Relaxed crystal structures

Y2Hf2N3 (R-3m), relaxed in PBEsol:
{"group": "R-3m", "cell": {"a": 3.319, "c": 32.262}, "sites": [["Y", "6c", 0, 0, 0.2097], ["Hf", "6c", 0, 0, 0.3738], ["N", "3b", 0, 0, 0.5], ["N", "6c", 0, 0, 0.0755]]}

Y2Hf2N3 (C2/m), relaxed in PBEsol:
{"group": "C2/m", "cell": {"a": 11.334, "b": 3.343, "c": 5.676, "beta": 105.47}, "sites": [["Y", "4i", 0.3806, 0, 0.1462], ["Hf", "4i", 0.1402, 0, 0.3494], ["N", "2a", 0, 0, 0], ["N", "4i", 0.2523, 0, 0.7372]]}
